Relaxed structures: RhAsP

Films of RhAsP with (001) faces were cut to different thicknesses. Each has the bulk's composition, and bare surfaces. Indices refer to the conventional cell of the ordered crystal (P21/c). The in-plane lattice was held at the bulk's, and all atoms relaxed.

The (001) surface of RhAsP (P21/c), 5.5 Å film, relaxed in r2SCAN (VASP):
12
Lattice="5.9406 0 0 0 5.9479 0 0 0 17.0046" pbc="T T F"
As 4.234 2.226 6.723
P 1.234 0.784 6.887
Rh 5.125 0.051 7.314
Rh 2.008 2.853 7.363
As 2.823 5.159 7.399
P 5.772 3.77 7.501
P 2.517 2.178 9.503
As 5.466 0.789 9.606
Rh 0.341 3.095 9.641
Rh 3.164 5.897 9.691
P 1.115 5.164 10.117
As 4.055 3.722 10.282

The (001) surface of RhAsP (P21/c), 5.5 Å film, relaxed in PBEsol (Quantum ESPRESSO):
12
Lattice="5.9103 0 0 0 5.9243 0 0 0 17.0046" pbc="T T F"
As 4.237 2.22 6.742
P 1.323 0.81 6.955
Rh 5.173 0.05 7.122
Rh 2.056 2.858 7.437
P 5.817 3.801 7.418
As 2.922 5.16 7.513
As 5.326 0.765 9.492
P 2.43 2.123 9.587
Rh 0.281 3.066 9.568
Rh 3.075 5.874 9.882
P 1.014 5.114 10.049
As 4.01 3.704 10.263

The (001) surface of RhAsP (P21/c), 8.2 Å film, relaxed in r2SCAN (VASP):
18
Lattice="5.9406 0 0 0 5.9479 0 0 0 19.7543" pbc="T T F"
As 4.26 2.226 6.65
P 1.367 0.766 6.887
Rh 5.216 0.008 7.058
Rh 2.08 2.855 7.415
P 5.846 3.76 7.415
As 2.92 5.195 7.595
As 5.39 0.751 9.325
P 2.532 2.201 9.505
Rh 0.364 3.038 9.645
Rh 3.159 0.064 10.109
P 0.991 5.175 10.249
As 4.074 3.725 10.43
As 0.603 2.221 12.159
P 3.617 0.786 12.34
Rh 1.443 5.829 12.34
Rh 4.248 2.982 12.696
P 2.157 3.74 12.867
As 5.204 5.199 13.105

The (001) surface of RhAsP (P21/c), 8.2 Å film, relaxed in PBEsol (Quantum ESPRESSO):
18
Lattice="5.9103 0 0 0 5.9243 0 0 0 19.7543" pbc="T T F"
As 4.223 2.203 6.688
P 1.346 0.777 6.912
Rh 5.182 0.003 7.048
Rh 2.058 2.85 7.437
P 5.824 3.76 7.408
As 2.909 5.166 7.643
As 5.355 0.757 9.319
P 2.515 2.179 9.523
Rh 0.361 3.023 9.632
Rh 3.144 0.061 10.122
P 0.99 5.141 10.232
As 4.061 3.72 10.435
As 0.596 2.204 12.112
P 3.592 0.798 12.346
Rh 1.447 5.812 12.318
Rh 4.234 2.965 12.707
P 2.159 3.739 12.842
As 5.193 5.165 13.066
